Relaxed structures from a DFT study of AlMe2Cl adsorbed on amorphous InGaZnO4 with 6.9 OH per nm²

They can include metastable forms and reference structures, such as a clean host or a free molecule. Learned potentials proposed many of the starting structures, and made any amorphous part.

A slab (AlC2ClGa12H20In12O55Zn12), relaxed in r2SCAN+rVV10 with the first 49 atoms held:
115
Lattice="10.829 0 0 0.3179 10.7511 0 0 0 33" pbc="T T F"
H 6.159 1.301 5.038
H 9.985 6.903 5
O 6.706 1.677 5.732
H 1.831 8.44 5.737
O 10.09 6.826 5.95
H 6.772 5.285 6.134
O 8.868 9.608 6.05
O 2.513 8.651 6.381
H 3.297 10.146 6.561
Zn 3.717 7.121 6.902
Zn 6.086 3.032 7.03
O 6.423 4.947 6.963
O 2.601 5.678 7.016
In 7.698 0.346 7.124
Zn 0.766 6.134 7.088
Ga 9.493 8.29 7.071
O 3.888 10.652 7.162
O 5.386 7.717 7.442
O 4.489 2.702 8.114
O 0.259 7.92 8.051
O 1.716 3.176 8.243
Zn 1.709 9.127 8.236
Ga 4.83 9.322 8.173
O 7.258 2.042 8.269
In 2.622 1.39 8.402
H 9.552 5.044 8.396
O 10.501 5.272 8.447
O 8.415 7.617 8.45
O 6.345 10.305 8.376
In 3.377 4.463 8.578
In 6.727 6.307 8.645
O 9.246 10.389 8.787
O 0.994 0.127 8.881
O 3.435 8.629 9.243
In 5.629 1.426 9.6
O 8.09 4.944 9.619
O 4.987 5.459 9.582
Ga 10.218 0.599 9.681
O 9.913 2.411 9.734
Zn 8.079 2.971 9.749
In 10.23 7.105 9.838
In 7.68 9.351 9.783
In 0.573 3.853 9.89
O 3.678 0.929 10.12
O 2.184 5.177 10.183
Zn 4.381 7.154 10.381
O 6.287 7.765 10.385
O 6.467 2.804 10.964
Zn 2.419 8.977 10.968
O 0.576 8.478 10.933
O 6.594 0.101 10.952
O 1.54 2.372 11.232
O 10.397 5.514 11.203
Zn 5.68 4.598 11.287
Ga 8.669 4.972 11.437
O 8.794 8.319 11.351
O 10.032 0.32 11.547
Ga 2.919 1.239 11.834
O 3.285 7.345 11.89
Ga 10.245 9.298 12.119
O 8.888 3.275 12.192
O 7.154 5.707 12.181
Ga 7.168 7.564 12.171
In 2.285 5.452 12.258
O 2.971 10.187 12.295
In 10.733 2.171 12.521
In 6.505 1.315 12.56
O 4.235 4.63 12.639
O 4.404 1.692 12.904
Zn 4.075 8.633 13.119
O 5.924 8.673 13.07
O 0.931 4.116 13.515
O 1.533 1.329 13.73
O 1.262 6.655 13.712
Ga 4.714 3.296 13.772
O 7.43 0.092 13.935
O 8.167 7.83 13.94
O 10.725 9.6 13.907
Zn 1.781 10.203 13.901
O 6.563 2.982 14.012
Ga 8.361 3.392 13.995
H 1.78 7.369 14.144
O 9.096 4.994 14.436
Ga 7.047 9.235 14.421
O 9.687 2.167 14.498
O 2.82 8.703 14.612
Zn 9.172 0.348 14.692
Ga 10.959 5.493 14.66
In 1.476 2.784 15.138
Ga 8.39 6.521 15.224
O 3.606 3.288 15.294
H 3.043 8.701 15.549
Zn 10.549 8.659 15.713
O 10.147 6.842 15.784
H 3.751 4.036 15.886
H 3.802 0.194 16.033
O 0.957 4.563 16.142
O 6.683 9.129 16.196
O 6.982 6.187 16.271
O 9.531 10.173 16.399
H 6.605 7.034 16.548
H 6.093 9.828 16.503
O 0.918 1.42 16.723
H 8.636 9.934 16.686
H 10.786 1.333 16.777
H 0.502 4.651 16.985
C 3.736 0.357 17.116
H 4.286 1.276 17.338
Cl 1.491 8.958 17.338
H 4.575 10.286 17.621
Al 1.895 0.338 17.809
C 1.464 0.644 19.681
H 0.39 0.552 19.871
H 1.765 1.642 20.014
H 2.28 10.676 20.338

A slab (AlC2ClGa12H20In12O55Zn12), relaxed in r2SCAN+rVV10 with the first 49 atoms held:
115
Lattice="10.829 0 0 0.3179 10.7511 0 0 0 33" pbc="T T F"
H 6.159 1.301 5.038
H 9.985 6.903 5
O 6.706 1.677 5.732
H 1.831 8.44 5.737
O 10.09 6.826 5.95
H 6.772 5.285 6.134
O 8.868 9.608 6.05
O 2.513 8.651 6.381
H 3.297 10.146 6.561
Zn 3.717 7.121 6.902
Zn 6.086 3.032 7.03
O 6.423 4.947 6.963
O 2.601 5.678 7.016
In 7.698 0.346 7.124
Zn 0.766 6.134 7.088
Ga 9.493 8.29 7.071
O 3.888 10.652 7.162
O 5.386 7.717 7.442
O 4.489 2.702 8.114
O 0.259 7.92 8.051
O 1.716 3.176 8.243
Zn 1.709 9.127 8.236
Ga 4.83 9.322 8.173
O 7.258 2.042 8.269
In 2.622 1.39 8.402
H 9.552 5.044 8.396
O 10.501 5.272 8.447
O 8.415 7.617 8.45
O 6.345 10.305 8.376
In 3.377 4.463 8.578
In 6.727 6.307 8.645
O 9.246 10.389 8.787
O 0.994 0.127 8.881
O 3.435 8.629 9.243
In 5.629 1.426 9.6
O 8.09 4.944 9.619
O 4.987 5.459 9.582
Ga 10.218 0.599 9.681
O 9.913 2.411 9.734
Zn 8.079 2.971 9.749
In 10.23 7.105 9.838
In 7.68 9.351 9.783
In 0.573 3.853 9.89
O 3.678 0.929 10.12
O 2.184 5.177 10.183
Zn 4.381 7.154 10.381
O 6.287 7.765 10.385
O 6.467 2.804 10.964
Zn 2.419 8.977 10.968
O 0.572 8.508 10.874
O 6.578 0.081 10.97
O 1.534 2.357 11.225
O 10.406 5.53 11.21
Zn 5.677 4.588 11.289
Ga 8.676 4.982 11.438
O 8.777 8.316 11.371
O 9.988 0.352 11.524
Ga 2.915 1.228 11.833
O 3.274 7.343 11.898
Ga 10.24 9.334 12.037
O 8.898 3.283 12.161
O 7.165 5.721 12.194
Ga 7.155 7.568 12.164
In 2.266 5.455 12.27
O 3.001 10.165 12.307
In 10.739 2.178 12.534
In 6.484 1.27 12.591
O 4.226 4.644 12.638
O 4.404 1.708 12.864
Zn 4.056 8.597 13.17
O 5.932 8.567 13.168
O 0.984 4.091 13.534
O 1.504 1.309 13.724
O 1.204 6.661 13.749
Ga 4.712 3.309 13.76
O 10.743 9.625 13.783
Zn 1.826 10.194 13.933
O 7.383 0.044 14.03
O 6.556 2.953 13.99
Ga 8.345 3.371 13.959
O 8.285 7.856 14.084
H 1.772 7.286 14.249
O 9.101 4.968 14.377
O 9.646 2.14 14.454
Ga 7.029 9.172 14.534
Zn 9.153 0.34 14.701
Ga 10.957 5.414 14.694
O 2.783 8.67 14.701
In 1.58 2.745 15.164
Zn 10.26 8.452 15.208
O 3.682 3.274 15.322
Ga 8.353 6.408 15.272
H 3.203 8.879 15.545
H 4.09 2.629 15.925
O 10.124 6.737 15.863
O 0.916 4.47 16.151
O 6.91 5.958 16.2
Cl 3.986 0.298 16.285
O 6.675 8.881 16.276
O 10.044 10.11 16.287
H 6.495 6.775 16.513
H 0.33 0.815 16.592
H 6.08 9.541 16.651
O 1.097 1.391 16.761
H 0.495 4.526 17.014
H 9.433 10.043 17.028
H 1.714 9.038 17.689
Al 2.37 0.673 17.855
H 3.265 3.041 18.37
C 2.072 9.684 18.498
C 3.054 2.136 18.953
H 2.863 9.134 19.016
H 1.242 9.779 19.206
H 3.985 1.874 19.462
H 2.339 2.428 19.728

A slab (AlC2ClGa12H20In12O55Zn12), relaxed in r2SCAN+rVV10 with the first 49 atoms held:
115
Lattice="10.829 0 0 0.3179 10.7511 0 0 0 33" pbc="T T F"
H 6.159 1.301 5.038
H 9.985 6.903 5
O 6.706 1.677 5.732
H 1.831 8.44 5.737
O 10.09 6.826 5.95
H 6.772 5.285 6.134
O 8.868 9.608 6.05
O 2.513 8.651 6.381
H 3.297 10.146 6.561
Zn 3.717 7.121 6.902
Zn 6.086 3.032 7.03
O 6.423 4.947 6.963
O 2.601 5.678 7.016
In 7.698 0.346 7.124
Zn 0.766 6.134 7.088
Ga 9.493 8.29 7.071
O 3.888 10.652 7.162
O 5.386 7.717 7.442
O 4.489 2.702 8.114
O 0.259 7.92 8.051
O 1.716 3.176 8.243
Zn 1.709 9.127 8.236
Ga 4.83 9.322 8.173
O 7.258 2.042 8.269
In 2.622 1.39 8.402
H 9.552 5.044 8.396
O 10.501 5.272 8.447
O 8.415 7.617 8.45
O 6.345 10.305 8.376
In 3.377 4.463 8.578
In 6.727 6.307 8.645
O 9.246 10.389 8.787
O 0.994 0.127 8.881
O 3.435 8.629 9.243
In 5.629 1.426 9.6
O 8.09 4.944 9.619
O 4.987 5.459 9.582
Ga 10.218 0.599 9.681
O 9.913 2.411 9.734
Zn 8.079 2.971 9.749
In 10.23 7.105 9.838
In 7.68 9.351 9.783
In 0.573 3.853 9.89
O 3.678 0.929 10.12
O 2.184 5.177 10.183
Zn 4.381 7.154 10.381
O 6.287 7.765 10.385
O 6.467 2.804 10.964
Zn 2.419 8.977 10.968
O 0.566 8.505 10.879
O 6.587 0.074 10.971
O 1.538 2.36 11.12
O 10.397 5.541 11.214
Zn 5.67 4.574 11.293
Ga 8.677 4.975 11.435
O 8.769 8.327 11.434
O 9.962 0.352 11.522
Ga 2.895 1.186 11.863
O 3.296 7.31 11.902
Ga 7.126 7.543 12.082
Ga 10.28 9.346 12.074
O 8.914 3.311 12.215
O 7.184 5.716 12.22
In 2.298 5.422 12.281
O 3.053 10.098 12.332
In 10.763 2.183 12.464
In 6.543 1.266 12.587
O 4.247 4.589 12.645
O 4.455 1.636 12.865
O 6.004 8.487 13.194
Zn 4.094 8.591 13.156
O 1.651 1.342 13.456
O 0.941 4.042 13.538
Ga 4.719 3.226 13.754
O 10.825 9.636 13.812
O 1.335 6.553 13.854
O 6.593 2.943 13.982
Ga 8.395 3.334 14.018
O 7.442 0.053 14.065
Zn 1.913 10.3 14.19
H 1.883 7.248 14.286
O 9.732 2.099 14.438
O 8.406 7.898 14.368
Ga 7.081 9.183 14.517
O 9.089 4.902 14.63
O 2.882 8.652 14.718
Zn 9.246 0.311 14.76
Ga 0.221 5.312 14.787
In 1.578 2.561 15.108
Zn 10.364 8.413 15.201
O 3.665 3.126 15.284
Ga 8.537 6.426 15.464
H 3.292 8.61 15.589
H 3.791 3.919 15.849
O 10.33 6.691 15.94
O 1.453 0.66 15.996
O 6.256 8.96 16.137
O 0.827 4.181 16.232
O 9.974 9.997 16.337
H 6.535 3.209 16.382
H 0.708 0.431 16.566
H 6.764 7.488 16.595
O 7.139 6.556 16.656
H 6.188 9.736 16.698
Cl 4.101 5.759 16.764
H 1.337 4.612 16.927
H 9.36 9.923 17.072
C 6.825 3.626 17.351
H 7.922 3.622 17.397
Al 6.125 5.425 17.703
H 6.486 2.916 18.113
C 6.058 6.172 19.503
H 5.734 7.218 19.502
H 7.034 6.138 19.997
H 5.357 5.63 20.145

A slab (AlC2ClGa12H20In12O55Zn12), relaxed in r2SCAN+rVV10 with the first 49 atoms held:
115
Lattice="10.829 0 0 0.3179 10.7511 0 0 0 33" pbc="T T F"
H 6.159 1.301 5.038
H 9.985 6.903 5
O 6.706 1.677 5.732
H 1.831 8.44 5.737
O 10.09 6.826 5.95
H 6.772 5.285 6.134
O 8.868 9.608 6.05
O 2.513 8.651 6.381
H 3.297 10.146 6.561
Zn 3.717 7.121 6.902
Zn 6.086 3.032 7.03
O 6.423 4.947 6.963
O 2.601 5.678 7.016
In 7.698 0.346 7.124
Zn 0.766 6.134 7.088
Ga 9.493 8.29 7.071
O 3.888 10.652 7.162
O 5.386 7.717 7.442
O 4.489 2.702 8.114
O 0.259 7.92 8.051
O 1.716 3.176 8.243
Zn 1.709 9.127 8.236
Ga 4.83 9.322 8.173
O 7.258 2.042 8.269
In 2.622 1.39 8.402
H 9.552 5.044 8.396
O 10.501 5.272 8.447
O 8.415 7.617 8.45
O 6.345 10.305 8.376
In 3.377 4.463 8.578
In 6.727 6.307 8.645
O 9.246 10.389 8.787
O 0.994 0.127 8.881
O 3.435 8.629 9.243
In 5.629 1.426 9.6
O 8.09 4.944 9.619
O 4.987 5.459 9.582
Ga 10.218 0.599 9.681
O 9.913 2.411 9.734
Zn 8.079 2.971 9.749
In 10.23 7.105 9.838
In 7.68 9.351 9.783
In 0.573 3.853 9.89
O 3.678 0.929 10.12
O 2.184 5.177 10.183
Zn 4.381 7.154 10.381
O 6.287 7.765 10.385
O 6.467 2.804 10.964
Zn 2.419 8.977 10.968
O 0.591 8.467 10.907
O 6.583 0.089 10.951
O 1.546 2.358 11.121
O 10.392 5.511 11.201
Zn 5.686 4.592 11.273
Ga 8.678 4.949 11.447
O 8.816 8.329 11.381
O 10.011 0.327 11.521
Ga 2.887 1.215 11.869
O 3.374 7.37 11.972
Ga 7.205 7.537 12.124
Ga 10.317 9.326 12.111
O 8.882 3.226 12.158
O 7.161 5.696 12.183
In 2.334 5.464 12.259
O 2.922 10.144 12.331
In 10.759 2.157 12.438
In 6.605 1.31 12.546
O 4.247 4.549 12.615
O 4.464 1.57 12.957
O 6.074 8.69 13.047
Zn 4.214 8.848 12.982
O 1.655 1.39 13.507
O 1 4.126 13.468
O 1.199 6.686 13.67
Ga 4.744 3.225 13.756
O 7.65 0.114 13.893
O 10.832 9.645 13.866
O 6.605 2.942 14.015
Ga 8.406 3.342 13.978
O 8.255 7.764 14.065
H 1.663 7.333 14.219
O 9.122 4.972 14.3
Ga 7.254 9.273 14.334
Zn 1.901 10.374 14.329
H 4.105 0.051 14.522
O 9.793 2.184 14.459
Ga 10.977 5.418 14.626
Zn 9.38 0.377 14.807
O 4.005 9.968 14.802
H 5.293 6.718 14.98
H 3.557 6.886 15.008
In 1.506 2.717 15.069
O 3.648 3.25 15.281
Ga 8.419 6.39 15.287
Zn 10.462 8.471 15.415
C 4.459 7.069 15.6
H 3.723 4.077 15.774
O 10.166 6.675 15.838
O 6.406 9.324 15.988
O 1.08 0.931 16.052
O 0.984 4.47 16.102
Cl 1.784 8.669 16.241
Al 4.594 8.959 16.23
O 9.314 9.876 16.264
O 7.247 5.834 16.506
H 6.4 6.283 16.462
H 4.363 6.395 16.464
H 7 9.661 16.667
H 1.5 0.646 16.869
H 0.516 4.574 16.936
H 9.693 10.133 17.11
C 4.326 9.654 18.044
H 4.051 10.715 18.018
H 3.539 9.138 18.597
H 5.237 9.593 18.65
